Relaxed structures: P-3m1 CaI2(0001) on P63mc MgTe(10-10)

4 cells of CaI2(0001) on 2 of MgTe(10-10), with [2-1-10] along [1-21-3]; the film is strained by +1.8% and −4.0% in the plane and +1.1% along its normal. The learned potential PET-MAD placed the film on the substrate, for up to three pairs of terminations. DFT then relaxed up to 6 Å on each side of the interface, with the rest of the substrate held and the rest of the film rigid, and the same atoms of each slab alone.

The interface (12 Ca, 24 I, 20 Mg and 20 Te atoms), relaxed in r2SCAN+rVV10:
76
Lattice="4.5544 7.4361 0 -4.5544 7.4361 0 0 0 51.2" pbc="T T F"
Te -0.002 4.424 6.576
Te -0.002 11.861 6.576
Mg 0.001 6.939 7.436
Mg 0.001 14.375 7.436
Mg -2.278 3.749 7.999
Mg 2.276 3.749 7.999
Te -2.275 8.317 8.133
Te 2.28 8.317 8.133
Te -2.277 4.636 10.703
Te 2.277 4.636 10.703
Mg -2.279 7.42 10.795
Mg 2.276 7.42 10.795
Te 0 0.947 12.049
Mg 0 3.738 12.049
Te 0 8.383 12.049
Mg 0 11.174 12.049
Mg 0 0.02 14.678
Te 0 4.665 14.678
Mg 0 7.456 14.678
Te 0 12.101 14.678
Mg -2.277 3.738 15.993
Mg 2.277 3.738 15.993
Te -2.277 8.383 15.993
Te 2.277 8.383 15.993
Te -2.277 4.665 18.622
Te 2.277 4.665 18.622
Mg -2.277 7.456 18.622
Mg 2.277 7.456 18.622
Te 0 0.952 19.901
Mg 0 3.742 19.936
Te 0 8.388 19.901
Mg 0 11.178 19.936
Mg -0.003 0.082 22.547
Mg -0.004 7.518 22.548
Te -0.005 4.663 22.614
Te -0.002 12.099 22.614
Mg -2.281 10.825 23.476
Mg 2.274 10.825 23.485
Te -2.281 8.194 23.926
Te 2.274 8.191 23.926
I -2.281 3.95 26.916
I 2.274 3.95 26.919
I -0.006 0.159 27.101
I -0.002 7.595 27.102
Ca -0.003 2.715 28.75
Ca -2.282 6.449 28.839
Ca 2.274 6.448 28.843
Ca -0.004 10.15 28.752
I -0.006 5.202 30.598
I -2.281 9.011 30.581
I 2.274 9.011 30.581
I -0.002 12.637 30.599
I -0.004 0.367 34.041
I -2.281 4.085 34.041
I 2.274 4.085 34.041
I -0.004 7.804 34.041
Ca -0.002 2.88 35.841
Ca -2.279 6.599 35.841
Ca 2.275 6.599 35.841
Ca -0.002 10.316 35.841
I -0.002 5.392 37.642
I -2.28 9.11 37.642
I 2.275 9.11 37.642
I -0.002 12.828 37.642
I -0.01 0.493 41.109
I -2.287 4.211 41.109
I 2.267 4.211 41.109
I -0.01 7.929 41.109
Ca -0.008 3.017 42.905
Ca -2.285 6.735 42.905
Ca 2.269 6.735 42.905
Ca -0.008 10.453 42.905
I -0.008 5.54 44.697
I -2.285 9.258 44.697
I 2.269 9.258 44.697
I -0.008 12.976 44.697

The strained slab of P-3m1 CaI2(0001) alone (12 Ca and 24 I atoms), relaxed in r2SCAN+rVV10:
36
Lattice="4.5544 7.4361 0 -4.5544 7.4361 0 0 0 30.72" pbc="T T F"
I -0.001 0.223 6.514
I -2.283 3.939 6.516
I 2.274 3.944 6.514
I -0.004 7.662 6.513
Ca -0.001 2.745 8.3
Ca -2.28 6.462 8.307
Ca 2.272 6.465 8.305
Ca -0.006 10.18 8.307
I -0.002 5.266 10.099
I -2.283 8.985 10.101
I 2.276 8.988 10.098
I -0.004 12.71 10.098
I -0.002 0.387 13.552
I -2.279 4.105 13.552
I 2.275 4.105 13.552
I -0.002 7.824 13.552
Ca -0.001 2.9 15.352
Ca -2.278 6.619 15.352
Ca 2.276 6.619 15.352
Ca -0.001 10.336 15.352
I -0.001 5.412 17.152
I -2.278 9.13 17.152
I 2.276 9.13 17.152
I -0.001 12.848 17.152
I -0.009 0.513 20.619
I -2.286 4.231 20.619
I 2.268 4.231 20.619
I -0.009 7.949 20.619
Ca -0.006 3.037 22.415
Ca -2.284 6.755 22.415
Ca 2.271 6.755 22.415
Ca -0.007 10.473 22.415
I -0.007 5.56 24.207
I -2.284 9.278 24.207
I 2.271 9.278 24.207
I -0.007 12.996 24.207
